Relaxed structures from a DFT study of gaseous Ni(acac)2; name: bis(acetylacetonato)nickel

They can include metastable forms and fragments. An ion may have rearranged or come apart. Learned potentials proposed many of the starting structures.

The cation of Ni(acac)2 (10 C, 14 H, 1 Ni and 4 O atoms, charge +1, doublet), relaxed in ωB97X-D3(BJ):
29
pbc="F F F"
Ni -0.065 -0.058 0.005
C -1.93 -2.534 2.701
C -1.694 -1.807 1.408
O -0.643 -1.069 1.394
C -2.572 -1.948 0.329
C -2.383 -1.286 -0.889
C -3.348 -1.461 -2.026
O -1.402 -0.495 -1.138
H -2.835 -3.152 2.668
H -2.015 -1.798 3.516
H -1.058 -3.168 2.921
H -3.437 -2.6 0.44
H -3.761 -0.479 -2.301
H -4.166 -2.146 -1.77
H -2.805 -1.846 -2.903
C 1.932 2.546 -2.712
C 1.627 1.779 -1.463
O 0.624 1.051 -1.411
C 2.533 1.916 -0.324
C 2.352 1.227 0.952
C 3.355 1.462 2.038
O 1.392 0.467 1.148
H 1.96 3.625 -2.488
H 2.929 2.265 -3.088
H 1.172 2.341 -3.475
H 3.4 2.573 -0.434
H 3.366 2.531 2.306
H 3.104 0.86 2.919
H 4.365 1.205 1.679

The anion of Ni(acac)2 (10 C, 14 H, 1 Ni and 4 O atoms, charge -1, doublet), relaxed in ωB97X-D3(BJ):
29
pbc="F F F"
Ni -0.001 -0.001 0
C -2.124 -2.622 2.729
C -1.783 -1.858 1.452
O -0.749 -1.15 1.505
C -2.644 -2.01 0.337
C -2.457 -1.367 -0.912
C -3.477 -1.637 -2.015
O -1.525 -0.585 -1.216
H -3.037 -3.229 2.637
H -2.247 -1.902 3.554
H -1.277 -3.277 2.991
H -3.51 -2.666 0.448
H -3.925 -0.68 -2.328
H -4.275 -2.327 -1.703
H -2.955 -2.056 -2.89
C 2.126 2.619 -2.731
C 1.784 1.856 -1.453
O 0.75 1.148 -1.506
C 2.644 2.009 -0.338
C 2.456 1.369 0.912
C 3.475 1.64 2.016
O 1.524 0.587 1.216
H 3.039 3.227 -2.637
H 2.252 1.898 -3.554
H 1.279 3.272 -2.994
H 3.51 2.666 -0.448
H 2.951 2.061 2.89
H 3.923 0.684 2.332
H 4.273 2.33 1.704
